Relaxed structures from a DFT study of a Si dangling bond (backed by three Si) near the interface of SiO2 on Si(001) under 1.5% biaxial compression

They can include metastable forms and reference structures, such as a clean host or a free molecule. Learned potentials proposed many of the starting structures, and made any amorphous part.

A periodic cell (H5O69Si133, charge -1), relaxed in r2SCAN:
207
Lattice="10.7253 0 0 0 10.7253 0 0.5164 0.1638 30.357" pbc="T T T"
O 2.783 8.055 0.149
O 8.191 2.66 0.248
Si 7.284 7.168 0.522
Si 4.359 4.004 0.635
Si 1.631 6.979 0.62
Si 3.922 9.148 0.638
Si 1.289 1.304 0.744
Si 7.156 1.507 0.807
Si 9.277 3.751 0.847
Si 8.928 8.869 0.763
Si 2.782 5.296 1.857
Si 5.574 8.025 1.91
Si 2.819 0.033 1.98
Si 8.167 5.498 1.952
Si 0.081 8.074 1.984
Si 5.614 2.716 2.101
Si 8.191 10.64 2.131
Si 10.748 2.579 2.208
Si 4.182 6.657 3.261
Si 4.178 1.355 3.377
Si 1.474 4.012 3.361
Si 6.921 4.114 3.423
Si 9.572 6.665 3.397
Si 1.448 9.414 3.359
Si 6.725 9.388 3.427
Si 9.477 1.231 3.562
Si 2.824 2.688 4.747
Si 2.829 8.02 4.659
Si 8.163 8.03 4.718
Si 5.469 0.029 4.817
Si 8.176 2.695 4.813
Si 0.177 5.351 4.785
Si 5.486 5.381 4.754
Si 0.161 10.671 4.856
Si 4.163 4.03 6.134
Si 1.52 6.712 6.123
Si 6.839 6.713 6.137
Si 4.122 9.361 6.118
Si 1.492 1.343 6.156
Si 6.821 1.368 6.179
Si 9.554 4.01 6.162
Si 9.492 9.337 6.16
Si 0.148 2.666 7.544
Si 5.489 2.704 7.537
Si 2.838 5.374 7.52
Si 8.185 5.354 7.504
Si 0.141 8.015 7.507
Si 5.489 8.054 7.509
Si 2.808 10.706 7.518
Si 8.177 10.726 7.522
Si 4.146 1.343 8.877
Si 9.517 1.33 8.922
Si 1.499 4.015 8.893
Si 6.852 4.028 8.908
Si 4.173 6.709 8.916
Si 9.536 6.676 8.884
Si 1.457 9.372 8.895
Si 6.82 9.399 8.895
Si 8.174 8.024 10.223
Si 2.838 2.681 10.276
Si 8.175 2.68 10.301
Si 10.874 5.333 10.261
Si 5.525 5.368 10.287
Si 2.808 8.051 10.282
Si 10.86 10.706 10.289
Si 5.477 10.759 10.261
Si 1.5 1.331 11.641
Si 1.49 6.658 11.643
Si 9.483 9.347 11.617
Si 4.14 9.434 11.643
Si 6.782 1.368 11.675
Si 4.191 4.019 11.663
Si 9.546 4.016 11.668
Si 6.873 6.707 11.657
Si 10.902 2.662 13.013
Si 2.877 5.36 13.04
Si 10.796 7.955 12.963
Si 5.512 8.093 12.957
Si 8.096 10.668 12.961
Si 5.486 2.723 13.128
Si 8.21 5.362 13.052
Si 2.819 10.756 13.076
Si 9.457 1.285 14.24
Si 1.416 9.288 14.264
Si 1.555 3.983 14.397
Si 4.238 6.78 14.366
Si 6.791 9.37 14.429
Si 4.144 1.373 14.533
Si 6.874 4.094 14.492
Si 9.521 6.684 14.482
Si 10.737 10.577 15.56
Si 8.242 2.63 15.711
Si 2.784 8.06 15.674
Si 10.941 5.315 15.757
Si 5.712 5.672 15.827
Si 8.15 8.055 15.829
Si 3.018 2.906 15.935
Si 5.493 10.725 15.858
O 1.085 0.857 16.29
Si 9.954 3.6 16.961
Si 4.186 4.543 17.046
Si 7.145 1.127 17.123
Si 1.78 6.475 17.055
Si 3.921 9.491 17.094
Si 9.29 9.597 17.102
Si 0.817 1.974 17.433
O 2.334 2.566 17.453
Si 6.819 7.019 17.474
O 2.994 5.527 17.604
O 8.23 10.733 17.639
H 3.005 10.426 17.802
H 9.562 3.974 18.329
O 4.947 3.954 18.358
O 1.117 7.126 18.39
O 6.635 1.924 18.454
O 9.857 8.866 18.458
Si 5.27 8.399 18.61
O 11.001 1.196 18.746
Si 6.217 3.333 19.12
O 7.478 4.356 19.154
O 9.467 6.302 19.16
Si 10.504 7.553 19.164
Si 7.889 5.924 19.355
O 5.879 9.673 19.481
O 4.653 7.378 19.754
Si 10.72 1.22 20.333
O 5.749 3.079 20.629
O 9.14 1.156 20.729
O 10.933 7.964 20.666
O 0.611 2.59 20.887
O 7.63 6.247 20.942
O 0.693 10.61 20.937
O 4.516 0.782 20.988
Si 5.521 10.245 20.961
O 3.175 2.984 21.283
Si 4.457 7.516 21.364
Si 4.618 2.321 21.489
Si 10.782 9.274 21.599
O 6.881 10.747 21.646
O 2.94 7.128 21.744
O 1.443 4.902 21.761
O 4.804 9.044 21.779
O 9.189 9.505 21.814
Si 8.449 0.219 21.87
Si 1.689 3.291 21.85
O 5.419 6.528 22.193
Si 6.931 6.006 22.393
Si 2.249 5.984 22.649
O 6.933 4.449 22.853
O 5.127 2.466 23.021
O 0.792 9.062 23.005
O 8.664 0.864 23.327
O 1.437 2.68 23.322
O 3.392 5.141 23.421
O 7.617 6.861 23.584
Si 6.142 3.431 23.847
O 1.321 6.636 23.787
H 1.875 3.056 24.093
Si 0.658 8.035 24.242
O 9.847 7.743 24.55
O 7.148 2.5 24.688
Si 7.999 1.13 24.774
O 5.308 4.308 24.92
Si 3.861 5.015 24.957
Si 8.444 7.099 24.958
O 7.052 10.602 25.196
O 1.366 8.67 25.516
O 2.731 4.062 25.625
O 3.954 6.463 25.644
O 8.632 5.689 25.739
O 9.209 1.332 25.817
O 7.755 8.162 25.961
O 5.266 8.739 26.061
Si 6.745 9.392 26.241
H 2.839 10.545 26.328
O 0.744 2.601 26.482
Si 4.405 7.548 26.764
Si 2.085 9.373 26.782
Si 9.975 2.166 26.965
Si 2.023 3.463 26.953
O 9.16 3.534 27.253
Si 8.836 5.123 27.251
O 3.096 8.249 27.395
O 3.079 2.494 27.687
O 5.191 4.093 27.731
O 6.883 9.991 27.738
O 1.648 4.687 27.925
O 10.071 5.94 27.928
O 5.257 6.755 27.885
O 0.976 9.821 27.856
O 5.371 1.392 28.017
O 7.481 5.343 28.081
O 10.111 1.191 28.244
Si 4.537 2.733 28.341
Si 5.919 5.384 28.435
Si 6.1 0.18 28.825
Si 0.572 5.442 28.874
Si 10.813 10.623 28.943
O 1.352 6.636 29.621
O 9.736 9.611 29.579
O 5.014 10.002 29.611
O 7.123 0.867 29.852
O 4.426 2.977 29.936
O 10.705 4.381 29.923
O 5.672 5.249 30.031
O 1.01 0.382 30.167
H 2.319 2.489 30.184

A periodic cell (H5O69Si133, charge +1), relaxed in r2SCAN:
207
Lattice="10.7253 0 0 0 10.7253 0 0.5164 0.1638 30.357" pbc="T T T"
O 2.74 8.102 0.114
O 8.163 2.712 0.229
Si 4.346 4.079 0.598
Si 1.605 7.01 0.584
Si 3.835 9.235 0.573
Si 1.232 1.312 0.683
Si 9.02 9.005 0.745
Si 7.124 1.55 0.764
Si 9.287 3.759 0.803
Si 7.341 7.326 1.069
Si 2.754 5.329 1.832
Si 2.766 0.076 1.954
Si 0.083 8.087 1.99
Si 5.368 8.09 1.953
Si 5.571 2.74 2.052
Si 8.194 5.431 2.073
Si 8.186 10.71 2.106
Si 10.751 2.609 2.18
Si 4.173 1.354 3.34
Si 1.486 4.013 3.341
Si 4.122 6.628 3.301
Si 1.445 9.433 3.355
Si 6.781 9.36 3.392
Si 6.866 4.06 3.453
Si 9.611 6.695 3.451
Si 9.504 1.251 3.55
Si 2.829 2.678 4.734
Si 2.795 8.027 4.681
Si 8.172 2.675 4.819
Si 0.191 5.325 4.796
Si 5.471 5.379 4.772
Si 8.176 8.023 4.761
Si 5.449 10.727 4.779
Si 0.162 10.677 4.859
Si 4.143 4.024 6.138
Si 1.503 6.711 6.139
Si 4.114 9.357 6.113
Si 6.81 1.334 6.158
Si 1.49 1.352 6.153
Si 9.538 4.004 6.165
Si 6.823 6.711 6.15
Si 9.493 9.357 6.177
Si 0.139 2.668 7.546
Si 5.475 2.686 7.525
Si 2.825 5.375 7.532
Si 8.177 5.351 7.511
Si 0.127 8.016 7.521
Si 5.473 8.054 7.519
Si 2.804 10.717 7.519
Si 8.165 10.729 7.538
Si 4.14 1.341 8.883
Si 9.512 1.333 8.927
Si 1.488 4.014 8.899
Si 6.845 4.011 8.899
Si 4.163 6.708 8.924
Si 9.526 6.672 8.893
Si 1.46 9.369 8.894
Si 6.809 9.397 8.901
Si 8.163 8.021 10.229
Si 2.829 2.683 10.282
Si 8.17 2.681 10.308
Si 10.866 5.333 10.271
Si 5.517 5.357 10.283
Si 2.802 8.05 10.292
Si 10.856 10.707 10.288
Si 5.469 10.758 10.27
Si 1.493 1.331 11.644
Si 1.482 6.659 11.65
Si 9.477 9.345 11.616
Si 6.774 1.371 11.677
Si 4.183 4.019 11.666
Si 9.537 4.018 11.675
Si 6.862 6.701 11.656
Si 4.132 9.435 11.65
Si 10.894 2.662 13.019
Si 2.87 5.362 13.046
Si 10.788 7.956 12.967
Si 5.504 8.09 12.961
Si 8.088 10.668 12.958
Si 5.48 2.727 13.133
Si 8.201 5.365 13.059
Si 2.812 10.759 13.083
Si 9.446 1.285 14.239
Si 1.41 9.289 14.267
Si 1.548 3.985 14.401
Si 4.229 6.782 14.372
Si 6.788 9.37 14.429
Si 4.138 1.378 14.534
Si 6.866 4.097 14.499
Si 9.514 6.688 14.487
Si 10.731 10.581 15.562
Si 8.239 2.634 15.713
Si 2.777 8.063 15.679
Si 10.935 5.319 15.762
Si 5.705 5.679 15.832
Si 8.147 8.062 15.833
Si 3.014 2.91 15.941
Si 5.49 10.731 15.854
O 1.076 0.882 16.262
Si 9.948 3.605 16.967
Si 7.137 1.134 17.128
Si 4.179 4.549 17.054
Si 1.77 6.483 17.067
Si 3.913 9.505 17.087
Si 9.288 9.605 17.111
Si 0.811 1.976 17.432
O 2.329 2.567 17.452
Si 6.814 7.029 17.474
O 2.984 5.532 17.603
O 8.223 10.74 17.634
H 2.993 10.447 17.78
H 9.547 3.985 18.329
O 4.943 3.962 18.358
O 1.108 7.135 18.397
O 6.627 1.934 18.452
O 9.85 8.872 18.461
Si 5.265 8.418 18.606
O 10.992 1.176 18.727
Si 6.212 3.343 19.125
O 7.472 4.365 19.15
O 9.459 6.311 19.162
Si 10.495 7.562 19.176
Si 7.882 5.931 19.357
O 5.873 9.692 19.471
O 4.638 7.396 19.737
Si 10.708 1.226 20.317
O 5.742 3.092 20.631
O 9.126 1.167 20.706
O 10.915 7.978 20.678
O 0.597 2.607 20.844
O 7.611 6.262 20.938
O 0.68 10.626 20.943
O 4.499 0.8 20.971
Si 5.507 10.266 20.95
O 3.159 3.005 21.268
Si 4.434 7.54 21.346
Si 4.598 2.336 21.478
Si 10.764 9.293 21.605
O 6.864 10.769 21.643
O 1.424 4.922 21.73
O 2.913 7.158 21.718
Si 1.667 3.309 21.815
O 4.787 9.065 21.765
O 9.171 9.528 21.824
Si 8.433 0.243 21.855
O 5.39 6.548 22.178
Si 6.897 6.025 22.38
Si 2.229 6.004 22.614
O 6.899 4.472 22.853
O 5.098 2.478 23.016
O 0.765 9.079 23.019
O 8.651 0.91 23.308
O 1.4 2.705 23.29
O 3.383 5.171 23.388
O 7.571 6.883 23.58
Si 6.107 3.449 23.836
O 1.315 6.643 23.774
H 1.858 3.079 24.049
Si 0.633 8.029 24.231
O 9.829 7.708 24.546
Si 7.984 1.173 24.746
O 7.119 2.532 24.689
O 5.268 4.314 24.922
Si 3.835 5.047 24.921
Si 8.409 7.109 24.941
O 7.049 10.635 25.181
O 1.315 8.649 25.536
O 2.679 4.121 25.594
O 3.943 6.481 25.643
O 8.557 5.699 25.748
O 9.184 1.382 25.81
O 7.749 8.186 25.956
O 5.258 8.77 26.026
Si 6.738 9.418 26.2
H 2.811 10.561 26.247
O 0.713 2.647 26.521
Si 4.4 7.583 26.732
Si 2.077 9.393 26.739
Si 2.013 3.507 26.924
Si 9.935 2.207 26.962
Si 8.815 5.162 27.25
O 9.115 3.568 27.296
O 3.103 8.296 27.381
O 3.105 2.552 27.631
O 5.256 4.144 27.73
O 6.863 10.006 27.717
O 1.673 4.713 27.941
O 10.078 5.977 27.89
O 5.264 6.815 27.878
O 1.008 9.876 27.855
O 5.382 1.454 28.022
O 10.066 1.207 28.24
O 7.523 5.468 28.176
Si 4.545 2.799 28.306
Si 5.934 5.452 28.426
Si 6.098 0.216 28.782
Si 0.573 5.482 28.83
Si 10.779 10.633 28.897
O 9.713 9.56 29.51
O 1.319 6.687 29.598
O 5.003 10.051 29.586
O 7.136 0.864 29.831
O 4.38 3.075 29.9
O 10.687 4.447 29.909
H 2.278 2.411 30.044
O 5.693 5.343 30.04
O 0.87 0.359 30.222

A periodic cell (H5O69Si133, charge +1), relaxed in r2SCAN:
207
Lattice="10.7253 0 0 0 10.7253 0 0.5164 0.1638 30.357" pbc="T T T"
O 2.829 8.028 0.139
O 8.23 2.621 0.224
Si 4.392 4.032 0.603
Si 1.671 6.953 0.594
Si 3.923 9.159 0.601
Si 1.298 1.227 0.681
Si 9.059 8.941 0.749
Si 7.175 1.482 0.769
Si 9.363 3.665 0.789
Si 7.43 7.221 1.065
Si 2.8 5.279 1.844
Si 8.233 5.298 2.026
Si 5.496 8.05 2.009
Si 0.145 8.067 1.97
Si 2.823 10.733 1.965
Si 5.618 2.692 2.059
Si 8.198 10.634 2.134
Si 0.092 2.539 2.174
Si 4.158 1.366 3.347
Si 1.471 4.019 3.341
Si 4.14 6.616 3.301
Si 9.543 6.723 3.378
Si 1.459 9.422 3.372
Si 9.506 1.23 3.538
Si 6.874 4.043 3.466
Si 6.747 9.421 3.479
Si 2.809 2.695 4.74
Si 2.812 8.013 4.681
Si 5.431 0.045 4.819
Si 8.181 2.655 4.825
Si 0.145 5.336 4.766
Si 5.478 5.368 4.778
Si 8.15 8.042 4.767
Si 0.159 10.671 4.863
Si 4.15 4.013 6.144
Si 1.484 6.702 6.115
Si 4.113 9.353 6.127
Si 1.492 1.343 6.156
Si 6.815 1.349 6.19
Si 9.539 3.999 6.159
Si 6.831 6.698 6.157
Si 9.502 9.341 6.182
Si 0.148 2.662 7.548
Si 5.489 2.693 7.547
Si 8.179 5.34 7.518
Si 2.812 5.356 7.52
Si 0.139 8.009 7.528
Si 5.479 8.049 7.52
Si 2.802 10.702 7.524
Si 8.167 10.712 7.541
Si 4.139 1.338 8.884
Si 9.504 1.333 8.923
Si 1.485 4.01 8.904
Si 6.843 4.022 8.92
Si 4.147 6.706 8.911
Si 9.527 6.668 8.893
Si 1.454 9.373 8.906
Si 6.807 9.39 8.91
Si 8.164 8.016 10.233
Si 2.831 2.675 10.285
Si 8.167 2.677 10.315
Si 10.864 5.329 10.276
Si 5.505 5.363 10.287
Si 2.8 8.05 10.293
Si 10.85 10.706 10.293
Si 5.467 10.756 10.274
Si 1.489 1.329 11.647
Si 9.472 9.345 11.62
Si 6.772 1.368 11.683
Si 4.18 4.017 11.67
Si 9.536 4.014 11.68
Si 1.482 6.657 11.651
Si 6.857 6.701 11.66
Si 4.132 9.431 11.653
Si 10.895 2.66 13.025
Si 2.868 5.359 13.049
Si 10.787 7.954 12.968
Si 5.505 8.09 12.967
Si 8.086 10.666 12.965
Si 5.479 2.724 13.137
Si 8.197 5.359 13.06
Si 2.809 10.754 13.084
Si 9.444 1.285 14.244
Si 1.407 9.286 14.269
Si 1.547 3.985 14.406
Si 4.23 6.779 14.373
Si 6.785 9.37 14.436
Si 4.135 1.373 14.536
Si 6.865 4.094 14.504
Si 9.511 6.684 14.486
Si 10.73 10.579 15.565
Si 8.237 2.631 15.719
Si 2.778 8.061 15.68
Si 10.932 5.316 15.764
Si 5.705 5.677 15.835
Si 8.149 8.06 15.833
Si 3.014 2.908 15.943
Si 5.485 10.726 15.861
O 1.081 0.876 16.262
Si 9.95 3.6 16.971
Si 7.135 1.129 17.131
Si 4.18 4.546 17.058
Si 1.772 6.48 17.065
Si 3.912 9.496 17.097
Si 9.288 9.603 17.115
Si 0.815 1.97 17.432
O 2.332 2.562 17.454
Si 6.82 7.025 17.474
O 2.984 5.529 17.604
O 8.22 10.735 17.637
H 2.991 10.435 17.792
H 9.557 3.975 18.336
O 4.943 3.959 18.363
O 1.113 7.137 18.393
O 6.624 1.928 18.454
O 9.85 8.869 18.465
Si 5.274 8.411 18.612
O 10.994 1.168 18.725
Si 6.214 3.339 19.125
O 7.477 4.359 19.141
O 9.466 6.305 19.157
Si 10.5 7.558 19.175
Si 7.891 5.923 19.352
O 5.881 9.689 19.472
O 4.665 7.385 19.749
Si 10.718 1.221 20.317
O 5.752 3.089 20.634
O 9.138 1.166 20.714
O 10.924 7.971 20.676
O 0.612 2.603 20.836
O 7.623 6.247 20.935
O 0.69 10.619 20.94
O 4.509 0.795 20.973
Si 5.519 10.263 20.952
O 3.172 3.001 21.269
Si 4.46 7.533 21.358
Si 4.609 2.33 21.48
Si 10.774 9.287 21.602
O 6.876 10.77 21.642
O 1.439 4.919 21.723
O 2.938 7.152 21.725
Si 1.678 3.306 21.811
O 4.807 9.061 21.772
O 9.181 9.521 21.82
Si 8.446 0.237 21.859
O 5.419 6.549 22.198
Si 6.925 6.01 22.384
Si 2.245 5.997 22.612
O 6.92 4.456 22.853
O 5.11 2.47 23.018
O 0.776 9.073 23.015
O 8.664 0.892 23.317
O 1.404 2.703 23.285
O 3.396 5.16 23.385
O 7.626 6.857 23.576
Si 6.126 3.436 23.837
O 1.325 6.636 23.768
H 1.864 3.077 24.043
Si 0.66 8.028 24.232
O 9.86 7.721 24.58
O 7.129 2.511 24.694
Si 7.994 1.152 24.755
O 5.292 4.311 24.918
Si 3.853 5.029 24.917
Si 8.444 7.091 24.947
O 7.061 10.611 25.186
O 1.373 8.652 25.518
O 2.706 4.084 25.58
O 3.948 6.46 25.646
O 9.194 1.362 25.819
O 8.607 5.683 25.754
O 7.751 8.153 25.954
O 5.264 8.747 26.041
Si 6.748 9.39 26.202
H 2.832 10.553 26.325
O 0.736 2.621 26.513
Si 4.41 7.553 26.742
Si 2.095 9.366 26.764
Si 2.037 3.481 26.913
Si 9.96 2.184 26.964
O 9.148 3.549 27.302
Si 8.848 5.143 27.258
O 3.114 8.26 27.402
O 3.123 2.528 27.633
O 5.288 4.099 27.732
O 6.887 9.973 27.719
O 1.701 4.702 27.914
O 10.102 5.956 27.918
O 5.277 6.774 27.878
O 0.992 9.809 27.865
O 5.386 1.404 28.031
O 10.1 1.184 28.24
O 7.544 5.444 28.168
Si 4.565 2.761 28.309
Si 5.957 5.414 28.423
Si 6.121 0.177 28.788
Si 0.611 5.448 28.834
Si 10.784 10.599 28.904
O 9.69 9.56 29.525
O 1.365 6.641 29.615
O 5.048 9.997 29.605
O 7.159 0.834 29.827
O 4.405 3.04 29.903
O 10.745 4.383 29.895
H 2.326 2.331 30.039
O 5.72 5.306 30.039
O 0.893 0.304 30.225

A periodic cell (H5O69Si133, net moment 1 μB), relaxed in r2SCAN:
207
Lattice="10.7253 0 0 0 10.7253 0 0.5164 0.1638 30.357" pbc="T T T"
O 2.783 8.057 0.14
O 8.199 2.653 0.236
Si 4.369 4.036 0.623
Si 1.637 6.976 0.611
Si 3.898 9.17 0.617
Si 1.282 1.278 0.717
Si 7.155 1.507 0.79
Si 9.312 3.717 0.82
Si 7.344 7.216 0.838
Si 8.997 8.925 0.753
Si 2.782 5.298 1.853
Si 2.81 0.032 1.975
Si 8.216 5.405 2.018
Si 0.1 8.068 1.989
Si 5.49 8.06 1.966
Si 5.605 2.713 2.078
Si 8.19 10.652 2.128
Si 0.051 2.571 2.195
Si 4.156 6.632 3.292
Si 4.175 1.354 3.366
Si 1.481 4.011 3.359
Si 6.895 4.073 3.449
Si 9.585 6.678 3.421
Si 1.452 9.417 3.368
Si 6.745 9.393 3.446
Si 9.499 1.229 3.554
Si 2.826 2.683 4.746
Si 2.818 8.015 4.677
Si 8.165 8.026 4.745
Si 5.459 0.026 4.816
Si 8.183 2.672 4.82
Si 0.18 5.337 4.793
Si 5.485 5.372 4.772
Si 0.165 10.668 4.865
Si 4.16 4.018 6.145
Si 1.514 6.704 6.136
Si 4.12 9.355 6.126
Si 1.496 1.341 6.162
Si 6.823 1.352 6.184
Si 9.551 3.998 6.168
Si 6.837 6.704 6.152
Si 9.498 9.337 6.175
Si 5.491 2.692 7.542
Si 8.186 5.343 7.513
Si 2.835 5.365 7.53
Si 0.141 8.009 7.521
Si 5.486 8.048 7.518
Si 2.809 10.703 7.525
Si 8.177 10.718 7.535
Si 0.151 2.66 7.551
Si 4.147 1.337 8.886
Si 9.518 1.326 8.93
Si 1.498 4.008 8.903
Si 6.853 4.018 8.915
Si 4.17 6.704 8.924
Si 9.536 6.667 8.893
Si 1.46 9.367 8.903
Si 6.818 9.392 8.905
Si 8.173 8.016 10.23
Si 2.838 2.675 10.284
Si 8.177 2.675 10.31
Si 10.874 5.327 10.271
Si 5.523 5.36 10.292
Si 2.809 8.046 10.291
Si 10.861 10.702 10.295
Si 5.477 10.754 10.271
Si 1.5 1.326 11.649
Si 9.483 9.341 11.622
Si 6.782 1.365 11.682
Si 4.19 4.014 11.67
Si 9.546 4.012 11.677
Si 1.49 6.654 11.651
Si 6.871 6.7 11.662
Si 4.14 9.43 11.652
Si 10.903 2.658 13.021
Si 2.877 5.357 13.048
Si 10.796 7.951 12.968
Si 5.513 8.088 12.964
Si 8.096 10.664 12.964
Si 5.487 2.721 13.135
Si 8.21 5.358 13.059
Si 2.82 10.752 13.083
Si 9.455 1.282 14.244
Si 1.417 9.284 14.27
Si 1.555 3.981 14.404
Si 4.238 6.777 14.373
Si 6.793 9.367 14.434
Si 4.145 1.371 14.538
Si 6.875 4.092 14.5
Si 9.522 6.681 14.488
Si 10.739 10.576 15.564
Si 8.245 2.629 15.716
Si 2.785 8.058 15.679
Si 10.942 5.314 15.764
Si 5.714 5.672 15.834
Si 8.154 8.055 15.834
Si 3.021 2.905 15.942
Si 5.496 10.725 15.86
O 1.086 0.865 16.279
Si 9.956 3.599 16.968
Si 7.145 1.127 17.129
Si 4.187 4.543 17.053
Si 1.78 6.476 17.064
Si 3.921 9.494 17.095
Si 9.293 9.598 17.11
Si 0.819 1.971 17.435
O 2.336 2.563 17.457
Si 6.823 7.021 17.476
O 2.994 5.526 17.607
O 8.231 10.733 17.641
H 3.004 10.432 17.797
H 9.559 3.975 18.333
O 4.95 3.955 18.361
O 1.119 7.129 18.397
O 6.637 1.926 18.458
O 9.858 8.866 18.464
Si 5.275 8.406 18.61
O 11.002 1.181 18.74
Si 6.219 3.335 19.125
O 7.48 4.359 19.157
O 9.47 6.304 19.165
Si 10.506 7.555 19.173
Si 7.892 5.925 19.359
O 5.885 9.678 19.48
O 4.653 7.385 19.748
Si 10.719 1.22 20.328
O 5.75 3.083 20.633
O 9.139 1.158 20.723
O 10.93 7.968 20.675
O 0.607 2.596 20.869
O 7.63 6.251 20.945
O 0.693 10.616 20.946
O 4.515 0.787 20.982
Si 5.522 10.252 20.958
O 3.172 2.989 21.279
Si 4.454 7.525 21.357
Si 4.614 2.324 21.485
Si 10.78 9.28 21.605
O 1.441 4.909 21.746
O 2.935 7.141 21.733
O 6.879 10.754 21.651
Si 1.683 3.297 21.834
O 4.804 9.051 21.776
O 9.187 9.513 21.826
Si 8.448 0.227 21.868
O 5.412 6.535 22.188
Si 6.921 6.01 22.389
Si 2.247 5.991 22.631
O 6.922 4.455 22.855
O 5.118 2.466 23.021
O 0.786 9.065 23.017
O 8.666 0.882 23.324
O 1.422 2.693 23.309
O 3.397 5.153 23.403
O 7.598 6.862 23.59
Si 6.131 3.434 23.843
O 1.327 6.634 23.784
H 1.873 3.069 24.072
Si 0.653 8.026 24.239
O 9.846 7.717 24.551
O 7.139 2.511 24.693
Si 7.999 1.148 24.765
O 5.295 4.306 24.923
Si 3.856 5.025 24.937
Si 8.434 7.096 24.954
O 7.059 10.614 25.196
O 1.344 8.652 25.532
O 2.712 4.086 25.606
O 3.957 6.465 25.647
O 9.202 1.355 25.822
O 8.603 5.688 25.754
O 7.761 8.167 25.964
O 5.271 8.746 26.047
Si 6.749 9.398 26.224
H 2.831 10.546 26.293
O 0.734 2.626 26.509
Si 4.411 7.557 26.751
Si 2.088 9.374 26.765
Si 2.029 3.483 26.938
Si 9.962 2.184 26.972
O 9.14 3.546 27.287
Si 8.837 5.14 27.261
O 3.108 8.264 27.392
O 3.106 2.522 27.655
O 5.25 4.105 27.734
O 6.88 9.986 27.733
O 1.68 4.702 27.931
O 10.088 5.952 27.92
O 5.269 6.776 27.886
O 1.003 9.84 27.865
O 5.379 1.409 28.031
O 7.519 5.42 28.15
O 10.102 1.193 28.247
Si 4.552 2.759 28.327
Si 5.939 5.41 28.435
Si 6.105 0.184 28.81
Si 0.589 5.45 28.857
Si 10.801 10.618 28.925
O 9.721 9.575 29.538
O 1.346 6.648 29.622
O 5.022 10.005 29.607
O 7.138 0.849 29.846
O 4.408 3.03 29.919
O 10.715 4.388 29.909
O 5.699 5.296 30.042
H 2.316 2.406 30.1
O 0.93 0.346 30.216
